Relaxed structures: Fd-3m La2Zr2O7(110) on Fd-3m Ca2Nb2O7(110)

1 cell of La2Zr2O7(110) on 1 of Ca2Nb2O7(110), with [1-10] along [1-10]; the film is strained by −3.4% and −3.4% in the plane and +2.9% along its normal. The learned potential PET-MAD placed the film on the substrate, for up to three pairs of terminations. DFT then relaxed up to 6 Å on each side of the interface, with the rest of the substrate held and the rest of the film rigid, and the same atoms of each slab alone.

The interface (20 Ca, 20 La, 20 Nb, 140 O and 20 Zr atoms), relaxed in r2SCAN+rVV10:
220
Lattice="7.3645 0 0 0 10.415 0 0 0 51.84" pbc="T T F"
O 1.492 2.868 6.634
O 5.863 2.868 6.642
Nb 7.36 3.786 7.135
Ca 3.673 4.006 7.19
O 1.39 5.416 7.404
O 5.986 5.421 7.403
O 3.684 6.147 8.592
Ca 1.875 1.319 8.843
Ca 5.483 1.318 8.846
O 3.678 2.783 8.913
O 0.001 3.284 8.944
O 0 7.291 8.867
O 3.681 10.117 8.903
Nb 1.745 6.417 8.958
Nb 5.614 6.416 8.96
O 7.363 0.307 9.112
O 2.253 7.931 10.115
O 5.115 7.932 10.117
O 1.471 5.232 10.351
O 5.891 5.231 10.352
Nb 3.682 9.238 10.496
Ca 0.001 9.172 10.654
Nb 0 3.808 10.834
Ca 3.682 3.805 10.876
O 1.462 2.675 11.147
O 5.9 2.676 11.144
O 2.259 0.065 11.171
O 5.102 0.066 11.174
O 0 0.596 12.579
Nb 1.841 1.302 12.579
Nb 5.523 1.302 12.579
O 3.682 2.008 12.579
O 0 4.612 12.579
O 3.682 5.207 12.579
Ca 1.841 6.509 12.579
Ca 5.523 6.509 12.579
O 0 7.811 12.579
O 3.682 8.407 12.579
O 2.262 0 13.999
O 5.102 0 13.999
O 1.42 2.604 13.999
O 5.945 2.604 13.999
Nb 0 3.906 14.42
Ca 3.682 3.906 14.42
Ca 0 9.113 14.42
Nb 3.682 9.113 14.42
O 1.42 5.207 14.841
O 5.945 5.207 14.841
O 2.262 7.811 14.841
O 5.102 7.811 14.841
O 0 0 16.261
Ca 1.841 1.302 16.261
Ca 5.523 1.302 16.261
O 3.682 2.604 16.261
O 0 3.2 16.261
O 3.682 5.803 16.261
Nb 1.841 6.509 16.261
Nb 5.523 6.509 16.261
O 0 7.215 16.261
O 3.682 9.819 16.261
O 1.42 5.207 17.681
O 5.945 5.207 17.681
O 2.262 7.811 17.681
O 5.102 7.811 17.681
Nb 0 3.906 18.102
Ca 3.682 3.906 18.102
Ca 0 9.113 18.102
Nb 3.682 9.113 18.102
O 2.262 0 18.523
O 5.102 0 18.523
O 1.42 2.604 18.523
O 5.945 2.604 18.523
O 0.015 0.578 19.931
Nb 1.921 1.316 19.94
Nb 5.592 1.268 19.939
O 3.698 2.033 19.945
O 0.001 4.605 19.949
O 3.682 5.218 19.928
Ca 1.847 6.509 19.92
Ca 5.516 6.514 19.921
O 0 7.795 19.917
O 3.684 8.411 19.937
O 2.243 10.409 21.343
O 5.122 10.406 21.34
O 1.422 2.595 21.373
O 5.943 2.594 21.377
Ca 0.013 9.112 21.675
Nb 0.001 3.896 21.805
Ca 3.697 3.94 21.75
Nb 3.684 9.092 21.824
O 1.419 5.2 22.219
O 5.945 5.2 22.217
O 2.273 7.803 22.218
O 5.096 7.806 22.219
O 7.363 0.051 23.525
Ca 1.883 1.332 23.525
Ca 5.474 1.327 23.525
O 3.681 2.619 23.578
O 0.001 3.216 23.646
O 3.683 5.813 23.644
O 0.002 7.253 23.584
O 3.683 9.895 23.565
Nb 1.826 6.489 23.655
Nb 5.522 6.484 23.655
O 1.423 5.231 25.093
O 5.957 5.238 25.091
O 2.158 7.76 25.12
O 5.21 7.762 25.119
Ca 3.674 3.727 25.447
La 7.364 9.261 25.379
Zr 3.683 9.167 25.53
Nb 0.001 3.816 25.555
O 5.205 0.029 25.849
O 2.158 0.026 25.851
O 1.443 2.666 25.923
O 5.918 2.673 25.925
O 3.684 5.102 27.316
O 0 0.395 27.443
O 3.682 2.161 27.426
O 0.003 4.678 27.368
La 1.855 6.468 27.369
La 5.513 6.469 27.37
O 0.002 7.83 27.367
O 3.685 8.247 27.417
Zr 1.852 1.273 27.474
Zr 5.514 1.277 27.473
O 1.548 2.571 29.078
O 5.82 2.571 29.078
O 2.143 10.409 29.068
O 5.223 10.41 29.067
La 3.683 3.892 29.32
La 0.001 9.062 29.348
Zr 0.002 3.883 29.407
Zr 3.684 9.072 29.393
O 1.537 5.215 29.678
O 5.831 5.216 29.675
O 2.143 7.765 29.702
O 5.225 7.766 29.702
La 1.842 1.279 31.328
La 5.525 1.275 31.329
O 3.685 2.625 31.329
O 0.002 3.069 31.328
O 3.685 5.595 31.331
Zr 1.843 6.484 31.327
Zr 5.525 6.481 31.327
O 0.002 7.369 31.324
O 3.683 9.903 31.327
O 0.002 10.342 31.328
O 1.546 5.202 32.964
O 5.824 5.203 32.964
O 2.142 7.763 32.964
O 5.228 7.766 32.961
Zr 0.003 3.881 33.291
La 3.685 3.88 33.292
La 0.002 9.086 33.289
Zr 3.683 9.087 33.288
O 1.545 2.558 33.618
O 5.829 2.553 33.618
O 2.14 10.412 33.613
O 5.227 10.409 33.617
O 3.684 2.162 35.249
O 0.003 0.387 35.256
Zr 1.843 1.274 35.252
Zr 5.526 1.276 35.252
O 0.001 4.695 35.252
O 3.684 5.135 35.252
La 1.842 6.483 35.254
La 5.524 6.486 35.253
O 0.003 7.833 35.254
O 3.685 8.276 35.253
O 1.545 2.558 36.885
O 5.824 2.556 36.889
O 2.142 10.41 36.889
O 5.228 10.409 36.889
Zr 0.001 3.88 37.213
La 3.684 3.879 37.214
La 0.002 9.088 37.217
Zr 3.686 9.089 37.215
O 1.545 5.201 37.542
O 5.822 5.204 37.538
O 2.147 7.761 37.543
O 5.227 7.765 37.543
La 1.842 1.279 39.178
La 5.525 1.275 39.178
O 3.685 2.625 39.178
O 0.002 3.069 39.178
O 3.685 5.595 39.181
Zr 1.843 6.484 39.177
Zr 5.525 6.481 39.176
O 0.002 7.369 39.174
O 3.683 9.903 39.177
O 0.002 10.342 39.177
O 1.516 5.207 40.764
O 5.852 5.209 40.767
O 2.151 7.785 40.773
O 5.217 7.786 40.771
La 0.002 8.929 41.023
Zr 3.684 9.061 41.099
Zr 0.003 3.908 41.24
La 3.683 3.938 41.206
O 1.582 2.562 41.453
O 5.788 2.56 41.452
O 2.081 10.367 41.533
O 5.285 10.366 41.533
Zr 5.437 1.249 43.05
O 3.685 8.213 43.025
Zr 1.932 1.246 43.053
O -0.001 4.886 43.082
O 3.682 5.261 43.061
O 3.685 2.229 43.218
La 1.798 6.439 43.203
La 5.567 6.441 43.191
O 0.002 8.131 43.154
O 0.003 1.192 43.636
O 2.236 10.389 44.614
O 5.136 10.387 44.612
Zr 3.685 8.872 44.871
La 7.363 9.282 45.052
O 1.995 7.766 45.236
O 5.377 7.765 45.237

The strained slab of Fd-3m La2Zr2O7(110) alone (20 La, 70 O and 20 Zr atoms), relaxed in r2SCAN+rVV10:
110
Lattice="7.3645 0 0 0 10.415 0 0 0 33.6" pbc="T T F"
O 1.99 7.775 6.81
O 5.375 7.775 6.808
La 0 9.285 7.003
Zr 3.683 8.873 7.167
O 2.227 10.392 7.426
O 5.139 10.392 7.428
O 0.001 1.182 8.403
O 3.683 2.223 8.822
La 1.805 6.444 8.848
La 5.561 6.444 8.848
O 0 8.103 8.899
Zr 1.929 1.254 8.99
Zr 5.438 1.255 8.991
O 0.001 4.88 8.971
O 3.683 5.249 8.97
O 3.683 8.219 9.016
O 2.075 10.362 10.504
O 5.291 10.363 10.505
O 1.586 2.558 10.598
O 5.78 2.558 10.598
Zr 0.001 3.905 10.812
La 3.683 3.937 10.85
La 0.001 8.942 11.023
Zr 3.683 9.062 10.951
O 1.52 5.206 11.281
O 5.845 5.207 11.278
O 2.152 7.783 11.273
O 5.214 7.783 11.273
La 1.841 1.279 12.876
La 5.524 1.276 12.877
O 3.684 2.626 12.877
O 0.001 3.069 12.876
O 3.684 5.595 12.879
Zr 1.842 6.484 12.876
Zr 5.524 6.481 12.875
O 0.001 7.37 12.873
O 3.682 9.903 12.875
O 0.001 10.343 12.876
O 1.545 5.202 14.513
O 5.823 5.203 14.512
O 2.141 7.764 14.512
O 5.226 7.766 14.509
Zr 0.002 3.882 14.839
La 3.684 3.881 14.84
La 0.001 9.087 14.837
Zr 3.682 9.088 14.836
O 1.544 2.558 15.167
O 5.828 2.554 15.167
O 2.139 10.412 15.162
O 5.226 10.409 15.165
O 0.002 0.388 16.804
Zr 1.842 1.274 16.8
Zr 5.525 1.277 16.8
O 3.683 2.162 16.797
O 0 4.695 16.8
O 3.683 5.135 16.801
La 1.841 6.483 16.802
La 5.523 6.487 16.801
O 0.002 7.833 16.802
O 3.684 8.277 16.801
O 1.544 2.559 18.434
O 5.823 2.556 18.437
O 2.141 10.411 18.437
O 5.227 10.41 18.438
Zr 0 3.88 18.761
La 3.683 3.879 18.762
La 0.001 9.088 18.765
Zr 3.685 9.089 18.764
O 1.544 5.202 19.09
O 5.821 5.205 19.087
O 2.146 7.761 19.091
O 5.226 7.765 19.091
La 1.841 1.279 20.726
La 5.524 1.276 20.727
O 3.684 2.626 20.727
O 0.001 3.069 20.726
O 3.684 5.595 20.729
Zr 1.842 6.484 20.725
Zr 5.524 6.481 20.725
O 0.001 7.37 20.722
O 3.682 9.903 20.725
O 0.001 10.343 20.726
O 1.515 5.208 22.313
O 5.851 5.21 22.315
O 2.15 7.786 22.322
O 5.216 7.787 22.319
La 0 8.929 22.571
Zr 3.683 9.062 22.647
Zr 0.002 3.908 22.789
La 3.682 3.938 22.755
O 1.581 2.562 23.001
O 5.787 2.561 23
O 2.08 10.368 23.081
O 5.284 10.366 23.081
Zr 1.931 1.246 24.601
Zr 5.436 1.249 24.598
O 7.363 4.886 24.63
O 3.681 5.261 24.61
O 3.684 8.214 24.573
La 5.566 6.442 24.739
O 0 8.132 24.702
O 3.684 2.23 24.767
La 1.797 6.439 24.751
O 0.002 1.192 25.184
O 2.235 10.389 26.162
O 5.135 10.388 26.161
Zr 3.684 8.873 26.42
La 7.362 9.283 26.601
O 1.994 7.766 26.784
O 5.376 7.765 26.786
